Relaxed surfaces of CuGe2As3 (Cc)

Miller indices refer to the conventional cell with roughly a = 6.9 Å, b = 12.1 Å, c = 7.0 Å, beta = 109.4°. A slab's termination, or an adsorbate's site, needn't be the most stable one. Unless it was free, the lattice is the bulk crystal's, which may come from another functional.

A (101) slab with CH3 added as an adsorbate (30 As, 1 C, 10 Cu, 20 Ge and 3 H atoms), relaxed in RPBE with the first 32 atoms held:
64
Lattice="11.4413 0 0 0 12.1817 0 0 0 22.4295" pbc="T T F"
As 10.198 7.026 5.341
As 4.477 11.247 5.341
As 10.107 2.927 5.868
As 4.386 3.164 5.868
As 4.451 7.147 5.961
As 10.172 11.126 5.961
Cu 3.421 0.984 6.285
Cu 9.142 5.107 6.285
Ge 9.177 8.819 6.458
Ge 3.457 9.453 6.458
Ge 8.911 0.972 6.765
Ge 3.191 5.119 6.765
Cu 11.105 7.248 7.623
Cu 5.384 11.024 7.623
As 1.589 1.058 7.849
As 7.31 5.033 7.849
Ge 5.749 3.02 7.915
Ge 0.028 3.071 7.915
As 1.446 9.096 7.921
As 7.167 9.176 7.921
As 6.895 0.787 8.043
As 1.174 5.304 8.043
Ge 5.807 7.062 8.064
Ge 0.087 11.211 8.064
Cu 8.6 1.014 9.902
Cu 2.879 5.077 9.902
As 10.103 7.09 9.883
As 4.382 11.182 9.883
As 9.97 2.994 9.954
As 4.25 3.097 9.954
Ge 2.927 9.119 9.954
Ge 8.648 9.154 9.954
Ge 2.805 0.987 10.076
Ge 8.523 5.108 10.074
As 4.348 7.06 10.109
As 10.06 11.211 10.105
As 7.155 1.088 11.825
As 1.569 5.01 11.919
Ge 0.026 2.998 12.017
Ge 0.051 7.031 12.047
As 1.46 9.149 12.017
As 7.179 9.119 11.99
Ge 5.686 3.16 12.056
As 7.084 5.278 12.148
Ge 5.728 11.191 12.05
As 1.364 0.834 12.152
Cu 5.52 7.213 12.219
Cu 11.215 11.082 12.237
Ge 9.296 9.457 13.283
Ge 3.534 8.778 13.395
Cu 3.325 0.807 13.541
Ge 8.94 1.088 13.543
Cu 9.041 5.225 13.525
Ge 2.964 4.925 14.043
As 4.385 2.888 14.112
As 10.113 3.15 14.102
As 10.177 7.276 14.105
As 4.479 10.96 14.143
As 4.501 6.87 14.449
As 10.103 11.373 14.517
H 1.252 3.896 15.699
C 1.833 4.825 15.692
H 1.162 5.69 15.736
H 2.511 4.844 16.556

A (101) slab with CH3 added as an adsorbate (30 As, 1 C, 10 Cu, 20 Ge and 3 H atoms), relaxed in RPBE with the first 36 atoms held:
64
Lattice="11.4413 0 0 0 12.1817 0 0 0 22.4295" pbc="T T F"
As 4.392 6.913 5.408
As 10.113 11.36 5.408
As 4.439 2.914 5.798
As 10.159 3.177 5.798
As 10.194 7.279 5.796
As 4.473 10.994 5.796
Cu 3.336 0.864 6.415
Ge 8.985 1.099 6.357
Ge 3.265 4.992 6.357
Cu 9.057 5.227 6.415
Ge 3.578 8.821 6.66
Ge 9.298 9.451 6.66
Cu 5.436 7.162 7.735
Cu 11.156 11.11 7.735
As 1.378 0.814 7.808
As 7.099 5.276 7.808
Ge 0.013 2.946 7.903
Ge 5.734 3.145 7.903
Ge 0.018 7.08 7.875
As 7.163 9.095 7.939
As 1.443 9.178 7.939
Ge 5.739 11.192 7.875
As 7.199 1.068 8.086
As 1.478 5.023 8.086
Ge 2.826 0.999 9.893
Ge 8.546 5.092 9.893
As 4.281 7.033 9.883
As 10.002 11.239 9.883
Cu 8.6 1.014 10.027
As 9.97 2.994 9.976
As 4.25 3.097 9.976
Cu 2.879 5.077 10.027
As 10.103 7.09 10.047
Ge 2.927 9.119 9.976
Ge 8.648 9.154 9.976
As 4.382 11.182 10.047
As 6.881 0.815 11.871
Ge 5.756 7.054 11.901
Ge 0.103 11.209 11.868
Ge 5.705 3.032 12.048
Ge 0.068 3.163 12.012
As 1.406 5.3 11.963
As 1.455 9.077 12.017
As 7.142 9.161 11.991
As 1.586 1.086 12.076
As 7.282 5.035 12.063
Cu 11.202 7.171 12.277
Cu 5.412 11.013 12.303
Ge 8.909 0.986 13.133
Ge 9.162 8.838 13.443
Ge 3.466 9.413 13.505
Cu 3.411 1.056 13.645
Cu 9.117 5.085 13.608
Ge 2.991 5.133 13.901
As 10.115 2.926 14.041
As 10.162 11.136 13.956
As 4.532 7.175 14.063
As 4.498 3.15 14.162
As 10.18 7.018 14.515
As 4.447 11.277 14.542
C 2.053 5.184 15.672
H 1.415 4.297 15.769
H 1.441 6.091 15.752
H 2.811 5.177 16.465

A (101) slab (30 As, 10 Cu and 20 Ge atoms), relaxed in RPBE with the first 32 atoms held:
60
Lattice="11.4413 0 0 0 12.1817 0 0 0 22.4295" pbc="T T F"
As 10.198 7.026 5.341
As 4.477 11.247 5.341
As 10.107 2.927 5.868
As 4.386 3.164 5.868
As 4.451 7.147 5.961
As 10.172 11.126 5.961
Cu 3.421 0.984 6.285
Cu 9.142 5.107 6.285
Ge 9.177 8.819 6.458
Ge 3.457 9.453 6.458
Ge 8.911 0.972 6.765
Ge 3.191 5.119 6.765
Cu 11.105 7.248 7.623
Cu 5.384 11.024 7.623
As 1.589 1.058 7.849
As 7.31 5.033 7.849
Ge 5.749 3.02 7.915
Ge 0.028 3.071 7.915
As 1.446 9.096 7.921
As 7.167 9.176 7.921
As 6.895 0.787 8.043
As 1.174 5.304 8.043
Ge 5.807 7.062 8.064
Ge 0.087 11.211 8.064
Cu 8.6 1.014 9.902
Cu 2.879 5.077 9.902
As 10.103 7.09 9.883
As 4.382 11.182 9.883
As 9.97 2.994 9.954
As 4.25 3.097 9.954
Ge 2.927 9.119 9.954
Ge 8.648 9.154 9.954
Ge 2.8 0.983 10.08
Ge 8.519 5.109 10.08
As 4.332 7.06 10.11
As 10.054 11.212 10.111
As 7.203 1.069 11.846
As 1.481 5.023 11.844
Ge 0.008 2.947 12.03
Ge 5.728 3.143 12.03
As 7.175 9.097 12.002
As 1.456 9.174 12.003
Ge 0.022 7.081 12.055
Ge 5.742 11.192 12.057
As 1.374 0.819 12.168
As 7.091 5.274 12.168
Cu 5.454 7.176 12.264
Cu 11.189 11.096 12.258
Ge 3.58 8.829 13.297
Ge 9.298 9.442 13.299
Cu 3.348 0.874 13.535
Cu 9.065 5.219 13.532
Ge 8.983 1.095 13.584
Ge 3.263 4.995 13.582
As 4.448 2.925 14.144
As 10.167 3.169 14.143
As 10.206 7.27 14.143
As 4.486 11.002 14.144
As 4.374 6.918 14.558
As 10.1 11.354 14.552
